Relaxed crystal structures

Ag6SnF12 (R-3), relaxed in r2SCAN:
{"group": "R-3", "cell": {"a": 10.1, "c": 9.762}, "sites": [["Ag", "18f", 0.0391, 0.2471, 0.6465], ["Sn", "3a", 0, 0, 0], ["F", "18f", 0.0196, 0.2315, 0.3975], ["F", "18f", 0.0542, 0.1825, 0.8866]]}

NaAgF4 (I4/mcm), relaxed in r2SCANh:
{"group": "I4/mcm", "cell": {"a": 5.484, "c": 10.45}, "sites": [["Na", "4a", 0, 0, 0.25], ["Ag", "4d", 0, 0.5, 0], ["F", "16l", 0.1784, 0.6784, 0.1267]]}

AgSiF6 (P-1), relaxed in r2SCAN:
{"group": "P-1", "cell": {"a": 5.525, "b": 5.441, "c": 5.174, "alpha": 55.4, "beta": 56.71, "gamma": 52.25}, "sites": [["Ag", "1a", 0, 0, 0], ["Si", "1h", 0.5, 0.5, 0.5], ["F", "2i", 0.7089, 0.1378, 0.4251], ["F", "2i", 0.431, 0.7246, 0.125], ["F", "2i", 0.1649, 0.4586, 0.6784]]}

CaAg2F8 (P4/mcc), relaxed in r2SCAN:
{"group": "P4/mcc", "cell": {"a": 5.588, "c": 10.574}, "sites": [["Ca", "2a", 0, 0, 0.25], ["Ag", "4e", 0, 0.5, 0], ["F", "16n", 0.1592, 0.3079, 0.1254]]}

AgAlF5 (C2/c), relaxed in r2SCAN:
{"group": "C2/c", "cell": {"a": 7.71, "b": 7.486, "c": 7.195, "beta": 122.34}, "sites": [["Al", "4a", 0, 0, 0], ["Ag", "4b", 0, 0.5, 0], ["F", "4e", 0, 0.0508, 0.25], ["F", "8f", 0.2759, 0.97, 0.1591], ["F", "8f", 0.0353, 0.2302, 0.9668]]}

LiAgF4 (Pbcm), relaxed in r2SCAN:
{"group": "Pbcm", "cell": {"a": 5.821, "b": 4.899, "c": 9.986}, "sites": [["Li", "4c", 0.8234, 0.25, 0], ["Ag", "4d", 0.247, 0.3043, 0.25], ["F", "8e", 0.3784, 0.5445, 0.1191], ["F", "8e", 0.1035, 0.0737, 0.1156]]}
